Relaxed structures: Y4PtGa3

One point defect at a time was put into Y4PtGa3: Pt-on-Y antisite (next to 5 Ga and 2 Pt); Ga interstitial. The perfect cell has 32 atoms. Its lattice was held, and the atoms relaxed.

Y4PtGa3 (Cm), relaxed in r2SCAN:
{"group": "Cm", "cell": {"a": 22.159, "b": 4.339, "c": 3.965, "beta": 100.31}, "sites": [["Ga", "2a", 0.1107, 0, 0.6108], ["Ga", "2a", 0.2827, 0.5, 0.2826], ["Ga", "2a", 0.3571, 0.5, 0.857], ["Pt", "2a", 0.0311, 0.5, 0.5311], ["Y", "2a", 0.0007, 0, 0.0007], ["Y", "2a", 0.1367, 0.5, 0.1368], ["Y", "2a", 0.2511, 0, 0.751], ["Y", "2a", 0.3935, 0, 0.3935]]}

Y4PtGa3 (started in Cm), relaxed in PBEsol (doubtful: it relaxed to a cell whose proportions differ from the given one's by over 8%):
32
Lattice="0 8.6005 0 -7.846 -4.3003 0 1.9615 2.1501 10.7693" pbc="T T T"
Y -3.923 0 0.005
Y 0 0 0.005
Y -3.923 4.3 0.005
Y 0 4.3 0.005
Pt -5.885 -2.15 0.688
Pt -5.885 2.15 0.688
Pt -1.962 2.15 0.688
Pt -1.962 6.451 0.688
Ga -5.885 0 2.37
Ga -1.962 0 2.37
Ga -5.885 4.3 2.37
Ga -1.962 4.3 2.37
Y -3.923 2.15 2.956
Y 0 2.15 2.956
Y -3.923 6.45 2.956
Y 0 6.45 2.956
Y -5.884 0 5.392
Y -1.961 0 5.392
Y -5.884 4.301 5.392
Y -1.961 4.301 5.392
Ga -3.923 2.151 6.067
Ga 0 2.151 6.067
Ga -3.923 6.451 6.067
Ga 0 6.451 6.067
Ga -5.884 -2.151 7.705
Ga -5.884 2.15 7.705
Ga -1.961 2.15 7.705
Ga -1.961 6.45 7.705
Y -3.923 0 8.494
Y -3.923 4.3 8.494
Y 0 4.3 8.494
Y 0 8.6 8.494

A neutral Pt-on-Y antisite (next to 5 Ga and 2 Pt) in Y4PtGa3 (Cm), 32-atom cell, relaxed in r2SCAN:
32
Lattice="0 8.6782 0 -7.9299 -4.3391 0 1.9825 2.1696 10.9007" pbc="T T T"
Y -4.011 4.29 0.035
Y -0.021 4.159 0.065
Pt -5.906 -2.231 0.629
Pt -5.968 2.003 0.624
Pt -2.022 2.104 0.624
Pt -1.909 6.42 0.687
Ga -5.948 -0.163 2.365
Ga -1.726 0.141 2.394
Ga -1.959 4.177 2.401
Ga -6.865 5.1 2.714
Y 0.057 6.441 2.919
Y -4.044 2.064 2.96
Y -3.84 6.495 2.975
Pt 0.032 2.974 3.543
Y -5.99 -0.061 5.383
Y -1.912 -0.007 5.407
Y -1.939 4.288 5.418
Y -5.906 4.323 5.475
Ga -3.961 2.118 6.12
Ga -3.918 6.504 6.115
Ga 0.024 6.502 6.145
Ga 0.021 2.119 6.152
Ga -5.911 -2.178 7.731
Ga -1.974 2.155 7.746
Ga -5.909 2.117 7.781
Ga -1.98 6.482 7.774
Y -3.966 4.301 8.548
Y 0.042 8.622 8.548
Y -3.92 -0.035 8.558
Y 0.003 4.326 8.563
Y -1.887 2.118 10.897
Y -5.913 6.47 10.851

A neutral Pt-on-Y antisite (next to 5 Ga and 2 Pt) in Y4PtGa3 (Cm), 32-atom cell, relaxed in PBEsol (doubtful: it relaxed to a cell whose proportions differ from the given one's by over 8%):
32
Lattice="0 8.6005 0 -7.846 -4.3003 0 1.9615 2.1501 10.7693" pbc="T T T"
Y -3.844 -0.028 0.02
Y -0.006 4.141 0.032
Y -3.996 4.27 0.036
Pt -5.834 -2.176 0.601
Pt -2.014 2.121 0.606
Pt -5.945 2.045 0.663
Pt -1.896 6.354 0.665
Ga -5.928 -0.195 2.357
Ga -1.916 4.107 2.366
Ga -1.484 0.438 2.515
Ga -6.43 4.806 2.539
Y -4.081 2.112 2.948
Y -3.749 6.431 2.946
Y 0.007 6.386 2.897
Pt 0.003 2.731 3.438
Y -5.933 -0.081 5.314
Y -1.917 4.221 5.325
Y -1.948 -0.007 5.386
Y -5.88 4.293 5.382
Ga -3.948 2.114 6.037
Ga 0.005 2.091 6.049
Ga -3.89 6.42 6.026
Ga 0 6.429 6.038
Ga -5.864 -2.161 7.648
Ga -5.872 2.108 7.695
Ga -1.968 2.139 7.669
Ga -1.979 6.416 7.701
Y -3.893 -0.023 8.465
Y -3.944 4.26 8.478
Y -0.021 4.291 8.46
Y 0.019 8.548 8.462
Y -5.893 -2.147 10.709

A neutral Ga interstitial in Y4PtGa3 (Cm), 32-atom cell, relaxed in r2SCAN (doubtful: the result may have an error that comes from the set-up or the analysis):
33
Lattice="0 8.6782 0 -7.9299 -4.3391 0 1.9825 2.1696 10.9007" pbc="T T T"
Y -0.012 8.618 0.025
Y -4.003 -0.058 0.087
Y -3.908 4.266 0.085
Y -0.011 4.269 0.095
Pt -5.915 -2.235 0.715
Pt -5.942 2.106 0.713
Pt -2.003 2.102 0.733
Pt -2.005 6.444 0.717
Ga -2.082 -0.066 2.433
Ga -5.852 4.272 2.411
Ga -5.956 -0.064 2.509
Ga -1.98 4.274 2.526
Y 0.002 1.858 2.906
Y -0.002 6.689 2.905
Y -3.968 2.104 3.059
Y -3.968 6.442 3.051
Ga 0.003 4.273 4.184
Y -1.995 -0.066 5.539
Y -5.932 4.273 5.532
Y -5.709 -0.065 5.69
Y -2.215 4.274 5.693
Ga 0.001 2.144 6.111
Ga 0.004 6.403 6.114
Ga -3.965 2.105 6.311
Ga -3.965 6.442 6.31
Ga -5.993 -2.219 7.837
Ga -5.991 2.086 7.847
Ga -1.936 2.122 7.846
Ga -1.937 6.426 7.843
Y -3.911 -0.064 8.664
Y -4.009 4.271 8.662
Y -0.001 4.275 8.667
Y -0.003 8.609 8.667

A neutral Ga interstitial in Y4PtGa3 (Cm), 32-atom cell, relaxed in PBEsol (doubtful: it relaxed to a cell whose proportions differ from the given one's by over 8%):
33
Lattice="0 8.6005 0 -7.846 -4.3003 0 1.9615 2.1501 10.7693" pbc="T T T"
Y -0.012 8.539 0.013
Y -3.965 -0.059 0.068
Y -3.861 4.23 0.066
Y -0.012 4.232 0.082
Pt -5.849 -2.214 0.729
Pt -5.872 2.084 0.726
Pt -1.988 2.086 0.739
Pt -1.989 6.384 0.724
Ga -2.068 -0.066 2.382
Ga -5.782 4.234 2.364
Ga -5.883 -0.064 2.459
Ga -1.968 4.237 2.473
Y 0 1.839 2.873
Y -0.002 6.631 2.874
Y -3.925 2.085 3.049
Y -3.925 6.385 3.043
Ga 0.003 4.235 4.131
Y -5.867 4.235 5.449
Y -1.976 -0.065 5.457
Y -5.644 -0.064 5.621
Y -2.198 4.235 5.623
Ga 0 2.134 6.007
Ga 0.005 6.337 6.01
Ga -3.924 2.086 6.225
Ga -3.923 6.385 6.222
Ga -5.933 -2.203 7.757
Ga -5.93 2.07 7.772
Ga -1.914 2.099 7.766
Ga -1.912 6.372 7.763
Y -3.871 -0.067 8.58
Y -3.962 4.236 8.578
Y -0.003 4.234 8.574
Y -0.003 8.535 8.568
